Relaxed structures from a DFT study of these cases:
- Li vacancy in Al3Li (Pm-3m)
- interstitial Al in Al3Li (Pm-3m)
- interstitial Li in Al3Li (Pm-3m)
- Al on Li's site in Al3Li (Pm-3m)
- Al vacancy in Al3Li (Pm-3m)
- Li on Al's site in Al3Li (Pm-3m)

They can include metastable forms and reference structures, such as a clean host or a free molecule. Learned potentials proposed many of the starting structures, and made any amorphous part.

A periodic cell (Al161Li54), relaxed in r2SCAN:
215
Lattice="12.0029 0 12.0029 0 12.0029 12.0029 -12.0029 0 12.0029" pbc="T T T"
Al -1.995 0.001 2.004
Al 2 0.012 2.042
Al 0.012 2 2.042
Li -3.999 0.003 4
Li -0.001 -0.001 4.022
Li 4.002 -0.001 4.022
Al -1.988 2 3.998
Al 2 2 4.028
Li -0.001 4.002 4.022
Al -2.002 0 6.006
Al 6.003 0 6.006
Al -4.001 2 6.001
Al -0.003 2 6.024
Al 4.004 2 6.024
Al -2.002 4.001 6.006
Al 2 4.004 6.024
Al 0 6.003 6.006
Li -4.003 0.003 8.003
Al -2 2 8.007
Al 2 2 8.018
Al 6.001 2 8.007
Li -4.003 3.998 8.003
Li -0.002 4.003 8.012
Li 4.003 4.003 8.012
Al -2.002 6.003 8.005
Al 2 6.001 8.007
Al -6.007 0.001 9.999
Al -2.003 0 10.006
Al 6.004 0 10.006
Al -4.007 2 10.004
Al -0.002 2 10.009
Al 4.003 2 10.009
Al -2.003 4.001 10.006
Al 2 4.003 10.009
Al 6.004 4.001 10.006
Al -4.004 5.999 10.004
Al 0 6.004 10.006
Al 4.001 6.004 10.006
Al -1.998 8.005 10.004
Li -4.011 0.006 12.003
Li 8.012 0.006 12.003
Li -11.947 0.056 12.003
Li -8.058 0.056 12.003
Al -6.041 2 12.003
Al -2.005 2 12.003
Al 2 2 12.003
Al 6.006 2 12.003
Li -8.058 3.945 12.003
Li -4.011 3.995 12.003
Li -0.002 4.002 12.003
Li 4.002 4.002 12.003
Al -6.016 5.987 12.003
Al -2.002 6.003 12.003
Al 2 6.006 12.003
Li -4.001 8.002 12.003
Li 0.006 8.012 12.003
Al -1.986 10.017 12.003
Al -6.007 0.001 14.007
Al -2.003 0 14
Al 6.004 0 14
Al -8.014 2 14.045
Al -4.007 2 14.002
Al -0.002 2 13.997
Al 4.003 2 13.997
Al 8.008 2 14.002
Al -10.002 3.989 14.045
Al -6.007 4 14.007
Al -2.003 4.001 14
Al 2 4.003 13.997
Al 6.004 4.001 14
Al 10.008 4 14.007
Al -8.003 5.996 14.007
Al -4.004 5.999 14.002
Al 0 6.004 14
Al 4.001 6.004 14
Al 8.005 5.999 14.002
Al -6.004 7.999 14.002
Al -1.998 8.005 14.002
Al 2 8.008 14.002
Al 5.999 8.005 14.002
Al -3.998 10.005 14.002
Al 0.001 10.008 14.007
Al 4 10.008 14.007
Li -4.003 0.003 16.003
Al -6.014 2 16.001
Al -2 2 15.999
Al 2 2 15.988
Al 6.001 2 15.999
Li -8.001 4.002 16.025
Li -4.003 3.998 16.003
Li -0.002 4.003 15.993
Li 4.003 4.003 15.993
Li 8.004 3.998 16.003
Al -10.002 5.989 16.001
Al -6.001 6.002 16.008
Al -2.002 6.003 16.001
Al 2 6.001 15.999
Al 6.003 6.003 16.001
Al 10.002 6.002 16.008
Li -8.005 8 16.003
Li -4.001 8.002 16
Li 0.003 8.004 16.003
Li 3.998 8.004 16.003
Al -6 10.001 16.001
Al -2.001 10.002 16.008
Al 2 10.015 16.001
Al 6.002 10.002 16.008
Al -2.002 0 17.999
Al 6.003 0 17.999
Al -4.001 2 18.004
Al -0.003 2 17.982
Al 4.004 2 17.982
Al -6 4.001 18.009
Al -2.002 4.001 17.999
Al 2 4.004 17.982
Al 6.003 4.001 17.999
Al -8.002 6.003 18.009
Al -4.001 6.002 18.004
Al 0 6.003 17.999
Al 4.001 6.003 17.999
Al 8.002 6.002 18.004
Al -10.002 8.002 18.004
Al -6.001 8.002 18.004
Al -2.001 8.002 18.004
Al 2 8.002 18.004
Al 6.002 8.002 18.004
Al 10.002 8.002 18.004
Al -4.001 10.002 18.004
Al 0 10.001 18.009
Al 4.001 10.001 18.009
Al 8.002 10.002 18.004
Al 2 12 18.027
Li -3.999 0.003 20.006
Li -0.001 -0.001 19.984
Li 4.002 -0.001 19.984
Al -1.988 2 20.007
Al 2 2 19.978
Al 5.989 2 20.007
Li -3.999 3.998 20.006
Li -0.001 4.002 19.984
Li 4.002 4.002 19.984
Al -6 6.003 20.008
Al -2.001 6.002 20.001
Al 2 5.989 20.007
Al 6.002 6.002 20.001
Li -12 8.004 20.006
Li -8.005 8.004 20.006
Li -4.001 8.002 20.009
Li 0.003 8 20.006
Li 3.998 8 20.006
Li 8.002 8.002 20.009
Al -6.001 10.002 20.001
Al -2.002 10.001 20.008
Al 2 10.003 20.01
Al 6.003 10.001 20.008
Li -0.002 12.001 20.015
Li 4.003 12.001 20.015
Al -1.995 0.001 22.002
Al 2 0.012 21.964
Al -3.995 2 22.007
Al 0.012 2 21.964
Al 3.989 2 21.964
Al -1.995 4 22.002
Al 2 3.989 21.964
Al 5.996 4 22.002
Al -3.998 5.999 22.007
Al 0.001 5.996 22.002
Al 4 5.996 22.002
Al -10.002 8.008 22.007
Al -6.004 8.005 22.007
Al -1.998 7.999 22.007
Al 2 7.996 22.007
Al 5.999 7.999 22.007
Al -8.003 10.008 22.002
Al -4.004 10.005 22.007
Al 0 10 22.009
Al 4.001 10 22.009
Al 8.005 10.005 22.007
Al 2 12.001 22.012
Al -1.961 2 24.006
Li 0.056 3.945 24.006
Li -3.99 3.995 24.006
Al -6 6.003 24.006
Al -1.986 5.987 24.006
Al 2 5.962 24.006
Li -8.008 8.012 24.006
Li -4.001 8.002 24.006
Li 0.006 7.991 24.006
Li 3.995 7.991 24.006
Al -10.002 10.042 24.006
Al -6.016 10.017 24.006
Al -2.002 10.001 24.006
Al 2 9.998 24.006
Al 6.003 10.001 24.006
Li -0.002 12.001 24.006
Li 4.002 12.001 24.006
Al 0.001 5.996 26.01
Al -1.998 7.999 26.005
Al 2 7.996 26.005
Al -4.004 10.005 26.005
Al 0 10 26.002
Al 4.001 10 26.002
Al 2 12.001 26
Li -4.001 8.002 28.003
Li 0.003 8 28.006
Al -2.002 10.001 28.004
Al 2 10.003 28.002
Li -0.002 12.001 27.996
Li 4.003 12.001 27.996
Al 0 10.001 30.002
Al 4.001 10.001 30.002
Al 2 12 29.985
Al -2.001 10.002 32.003
Al 2 10.015 32.01
Al 0.001 10.008 34.005

A periodic cell (Al161Li55), relaxed in r2SCAN:
216
Lattice="12.0029 0 12.0029 0 12.0029 12.0029 -12.0029 0 12.0029" pbc="T T T"
Al -2 0 2.005
Al 2 0.007 2.033
Al 0.007 2 2.033
Li -3.999 0.002 4
Li 0 0 4.02
Li 4.001 0 4.02
Al -1.992 2 3.999
Al 2 2 4.033
Li 0 4.001 4.02
Al -2.001 0 6.005
Al 6.002 0 6.005
Al -4.001 2 6.001
Al -0.002 2 6.023
Al 4.003 2 6.023
Al -2.001 4.001 6.005
Al 2 4.003 6.023
Al 0 6.002 6.005
Li -4.003 0.002 8.002
Al -2 2 8.007
Al 2 2 8.017
Al 6.001 2 8.007
Li -4.003 3.999 8.002
Li -0.002 4.003 8.012
Li 4.003 4.003 8.012
Al -2.002 6.003 8.004
Al 2 6.001 8.007
Al -6.002 0 9.998
Al -2.002 0 10.005
Al 2 -0.001 10.008
Al 6.003 0 10.005
Al -4.004 2 10.001
Al -0.001 2 10.008
Al 4.002 2 10.008
Al -2.002 4.001 10.005
Al 2 4.002 10.008
Al 6.003 4.001 10.005
Al -4.003 6 10.003
Al 0 6.003 10.005
Al 4.001 6.003 10.005
Al -1.999 8.004 10.003
Li -11.995 0.008 12.003
Li -8.01 0.008 12.003
Li -4.008 0.004 12.003
Li -0.001 -0.001 12.003
Li 4.002 -0.001 12.003
Li 8.009 0.004 12.003
Li -10.002 2 12.003
Al -6.027 2 12.003
Al -2.004 2 12.003
Al 2 2 12.003
Al 6.005 2 12.003
Li -8.01 3.993 12.003
Li -4.008 3.997 12.003
Li -0.001 4.002 12.003
Li 4.002 4.002 12.003
Al -6.006 5.997 12.003
Al -2.002 6.003 12.003
Al 2 6.005 12.003
Li -4.001 8.002 12.003
Li 0.004 8.009 12.003
Al -1.996 10.007 12.003
Al -6.002 0 14.008
Al -2.002 0 14.001
Al 2 -0.001 13.998
Al 6.003 0 14.001
Al -8.009 2 14.036
Al -4.004 2 14.005
Al -0.001 2 13.998
Al 4.002 2 13.998
Al 8.005 2 14.005
Al -10.002 3.994 14.036
Al -6.002 4.001 14.008
Al -2.002 4.001 14.001
Al 2 4.002 13.998
Al 6.003 4.001 14.001
Al 10.003 4.001 14.008
Al -8.002 6.001 14.008
Al -4.003 6 14.003
Al 0 6.003 14.001
Al 4.001 6.003 14.001
Al 8.004 6 14.003
Al -6.003 8 14.003
Al -1.999 8.004 14.003
Al 2 8.005 14.005
Al 6 8.004 14.003
Al -3.999 10.004 14.003
Al 0 10.003 14.008
Al 4.001 10.003 14.008
Li -4.003 0.002 16.003
Al -6.01 2 16.002
Al -2 2 15.999
Al 2 2 15.989
Al 6.001 2 15.999
Li -8.002 4.001 16.023
Li -4.003 3.999 16.003
Li -0.002 4.003 15.994
Li 4.003 4.003 15.994
Li 8.004 3.999 16.003
Al -10.002 5.993 16.002
Al -6.001 6.002 16.007
Al -2.002 6.003 16.002
Al 2 6.001 15.999
Al 6.003 6.003 16.002
Al 10.002 6.002 16.007
Li -8.004 8 16.003
Li -4.001 8.002 16.002
Li 0.002 8.004 16.003
Li 3.999 8.004 16.003
Li 8.002 8.002 16.002
Al -6 10.001 16.002
Al -2.001 10.002 16.007
Al 2 10.011 16.002
Al 6.002 10.002 16.007
Al -2.001 0 18.001
Al 6.002 0 18.001
Al -4.001 2 18.004
Al -0.002 2 17.983
Al 4.003 2 17.983
Al -6.001 4.001 18.008
Al -2.001 4.001 18.001
Al 2 4.003 17.983
Al 6.002 4.001 18.001
Al -8.002 6.002 18.008
Al -4.001 6.001 18.004
Al 0 6.002 18.001
Al 4.001 6.002 18.001
Al 8.002 6.001 18.004
Al -10.002 8.002 18.004
Al -6.002 8.002 18.004
Al -2 8.002 18.004
Al 2 8.002 18.004
Al 6.001 8.002 18.004
Al 10.003 8.002 18.004
Al -4.001 10.003 18.004
Al 0 10.002 18.008
Al 4.001 10.002 18.008
Al 8.002 10.003 18.004
Al 2 12.001 18.026
Li -3.999 0.002 20.005
Li 0 0 19.986
Li 4.001 0 19.986
Al -1.992 2 20.006
Al 2 2 19.973
Al 5.993 2 20.006
Li -3.999 3.999 20.005
Li 0 4.001 19.986
Li 4.001 4.001 19.986
Al -6 6.003 20.006
Al -2.001 6.002 20.001
Al 2 5.993 20.006
Al 6.002 6.002 20.001
Li -12.001 8.004 20.005
Li -8.004 8.004 20.005
Li -4.001 8.002 20.007
Li 0.002 8 20.005
Li 3.999 8 20.005
Li 8.002 8.002 20.007
Al -6.001 10.002 20.001
Al -2.002 10.001 20.006
Al 2 10.003 20.01
Al 6.003 10.001 20.006
Li -0.002 12.001 20.015
Li 4.003 12.001 20.015
Al -2 0 22.001
Al 2 0.007 21.973
Al -3.998 2 22.004
Al 0.007 2 21.973
Al 3.994 2 21.973
Al -2 4.001 22.001
Al 2 3.994 21.973
Al 6.001 4.001 22.001
Al -3.999 6 22.006
Al 0 6.001 22.001
Al 4.001 6.001 22.001
Al -10.002 8.005 22.004
Al -6.003 8.004 22.006
Al -1.999 8 22.006
Al 2 7.999 22.004
Al 6 8 22.006
Al -8.002 10.003 22.001
Al -4.003 10.004 22.006
Al 0 10.001 22.008
Al 4.001 10.001 22.008
Al 8.004 10.004 22.006
Al -1.974 2 24.006
Li -3.994 3.997 24.006
Li 0.008 3.993 24.006
Al -6 6.003 24.006
Al -1.996 5.997 24.006
Al 2 5.975 24.006
Li -8.006 8.009 24.006
Li -4.001 8.002 24.006
Li 0.004 7.995 24.006
Li 3.997 7.995 24.006
Al -10.002 10.028 24.006
Al -6.006 10.007 24.006
Al -2.002 10.001 24.006
Al 2 9.999 24.006
Al 6.003 10.001 24.006
Al 0 6.001 26.011
Al -1.999 8 26.006
Al 2 7.999 26.007
Al -4.003 10.004 26.006
Al 0 10.001 26.004
Al 4.001 10.001 26.004
Li 0.002 8 28.006
Al -2.002 10.001 28.005
Al 2 10.003 28.002
Li -0.002 12.001 27.997
Li 4.003 12.001 27.997
Al 0 10.002 30.004
Al 4.001 10.002 30.004
Al 2 12.001 29.986
Al -2.001 10.002 32.004
Al 2 10.011 32.009
Al 0 10.003 34.004

A periodic cell (Al163Li53), relaxed in r2SCAN:
216
Lattice="12.0029 0 12.0029 0 12.0029 12.0029 -12.0029 0 12.0029" pbc="T T T"
Al 0 0 0
Al -2.003 0 2.003
Al 2.003 0 2.003
Al 0 2.003 2.003
Li -4.008 0 4.008
Li 0 0 4.009
Li 4.008 0 4.008
Al -2.001 2.001 4.002
Al 2.001 2.001 4.002
Li 0 4.008 4.008
Al -6.001 0 6.001
Al -2.001 0 6.002
Al 2.001 0 6.002
Al 6.001 0 6.001
Al -4.002 2.001 6.003
Al 0 2.001 6.002
Al 4.002 2.001 6.003
Al -2.001 4.002 6.003
Al 2.001 4.002 6.003
Al 0 6.001 6.001
Li -7.995 0 7.995
Li -4 0 8.003
Li 0 0 8.001
Li 4 0 8.003
Li 7.995 0 7.995
Al -6 2.001 8.001
Al -2 2 8.003
Al 2 2 8.003
Al 6 2.001 8.001
Li -4.001 4.001 8.002
Li 0 4 8.003
Li 4.001 4.001 8.002
Al -2.001 6 8.001
Al 2.001 6 8.001
Li 0 7.995 7.995
Al -10 0 10
Al -6.001 0 10.002
Al -2 0 10.003
Al 2 0 10.003
Al 6.001 0 10.002
Al 10 0 10
Al -8.001 2.001 10.002
Al -4 2 10.003
Al 0 2 10.003
Al 4 2 10.003
Al 8.001 2.001 10.002
Al -6 4.002 10.002
Al -2 4 10.003
Al 2 4 10.003
Al 6 4.002 10.002
Al -4.002 6 10.002
Al 0 6.001 10.002
Al 4.002 6 10.002
Al -2.001 8.001 10.002
Al 2.001 8.001 10.002
Al 0 10 10
Li -7.993 0 12.003
Li -4.002 0 12.003
Li 0 0 12.003
Li 4.002 0 12.003
Li 7.993 0 12.003
Al -10 2.003 12.003
Al -6.001 2.001 12.003
Al -2 2 12.003
Al 2 2 12.003
Al 6.001 2.001 12.003
Al 10 2.003 12.003
Li -7.995 4.008 12.003
Li -4 4 12.003
Li 0 4.002 12.003
Li 4 4 12.003
Li 7.995 4.008 12.003
Al -6.001 6.001 12.003
Al -2.001 6.001 12.003
Al 2.001 6.001 12.003
Al 6.001 6.001 12.003
Li -4.008 7.995 12.003
Li 0 7.993 12.003
Li 4.008 7.995 12.003
Al -2.003 10 12.003
Al 2.003 10 12.003
Al -6.001 0 14.004
Al -2 0 14.003
Al 2 0 14.003
Al 6.001 0 14.004
Al -8.001 2.001 14.004
Al -4 2 14.003
Al 0 2 14.003
Al 4 2 14.003
Al 8.001 2.001 14.004
Al -10.002 4.002 14.004
Al -6 4.002 14.004
Al -2 4 14.003
Al 2 4 14.003
Al 6 4.002 14.004
Al 10.002 4.002 14.004
Al -8.001 6.003 14.004
Al -4.002 6 14.004
Al 0 6.001 14.004
Al 4.002 6 14.004
Al 8.001 6.003 14.004
Al -6.003 8.001 14.004
Al -2.001 8.001 14.004
Al 2.001 8.001 14.004
Al 6.003 8.001 14.004
Al -4.002 10.002 14.004
Al 0 10 14.006
Al 4.002 10.002 14.004
Li -4 0 16.003
Li 0 0 16.005
Li 4 0 16.003
Al -6 2.001 16.005
Al -2 2 16.003
Al 2 2 16.003
Al 6 2.001 16.005
Li -8.001 4.002 16.005
Li -4.001 4.001 16.004
Li 0 4 16.003
Li 4.001 4.001 16.004
Li 8.001 4.002 16.005
Al -10.002 6.003 16.005
Al -6.001 6.001 16.005
Al -2.001 6 16.005
Al 2.001 6 16.005
Al 6.001 6.001 16.005
Al 10.002 6.003 16.005
Li -8.002 8.002 16.004
Li -4.002 8.001 16.005
Li 0 7.995 16.011
Li 4.002 8.001 16.005
Li 8.002 8.002 16.004
Al -6.003 10.002 16.005
Al -2.001 10.002 16.005
Al 2.001 10.002 16.005
Al 6.003 10.002 16.005
Al -2.001 0 18.004
Al 2.001 0 18.004
Al -4.002 2.001 18.003
Al 0 2.001 18.004
Al 4.002 2.001 18.003
Al -6.001 4.002 18.004
Al -2.001 4.002 18.003
Al 2.001 4.002 18.003
Al 6.001 4.002 18.004
Al -8.001 6.001 18.004
Al -4.002 6.001 18.004
Al 0 6.001 18.004
Al 4.002 6.001 18.004
Al 8.001 6.001 18.004
Al -10.002 8.001 18.003
Al -6.001 8.001 18.004
Al -2.001 8.001 18.006
Al 2.001 8.001 18.006
Al 6.001 8.001 18.004
Al 10.002 8.001 18.003
Al -8.001 10.002 18.003
Al -4.002 10.002 18.006
Al 0 10.002 18.005
Al 4.002 10.002 18.006
Al 8.001 10.002 18.003
Li 0 0 19.996
Al -2.001 2.001 20.004
Al 2.001 2.001 20.004
Li -4.002 4.002 20.004
Li 0 4.008 19.998
Li 4.002 4.002 20.004
Al -6.001 6.001 20.004
Al -2.001 6.003 20.004
Al 2.001 6.003 20.004
Al 6.001 6.001 20.004
Li -8.001 8.001 20.004
Li -4.001 8.002 20.005
Li 0 8.003 20.006
Li 4.001 8.002 20.005
Li 8.001 8.001 20.004
Al -10.002 10.002 20.004
Al -6 10.002 20.004
Al -2 10.003 20.006
Al 2 10.003 20.006
Al 6 10.002 20.004
Al 10.002 10.002 20.004
Al 0 2.003 22.003
Al -2.001 4.002 22.005
Al 2.001 4.002 22.005
Al -4.002 6.003 22.004
Al 0 6.002 22.005
Al 4.002 6.003 22.004
Al -6 8.001 22.004
Al -2 8.003 22.006
Al 2 8.003 22.006
Al 6 8.001 22.004
Al -8.001 10.002 22.005
Al -4 10.003 22.006
Al 0 10.003 22.006
Al 4 10.003 22.006
Al 8.001 10.002 22.005
Li 0 4.009 24.006
Al -2.001 6.002 24.006
Al 2.001 6.002 24.006
Li -4 8.003 24.006
Li 0 8.001 24.006
Li 4 8.003 24.006
Al -6.001 10.002 24.006
Al -2 10.003 24.006
Al 2 10.003 24.006
Al 6.001 10.002 24.006
Al 0 6.002 26.007
Al -2 8.003 26.006
Al 2 8.003 26.006
Al -4 10.003 26.006
Al 0 10.003 26.006
Al 4 10.003 26.006
Li 0 8.003 28.006
Al -2 10.003 28.006
Al 2 10.003 28.006
Al 0 10.002 30.007
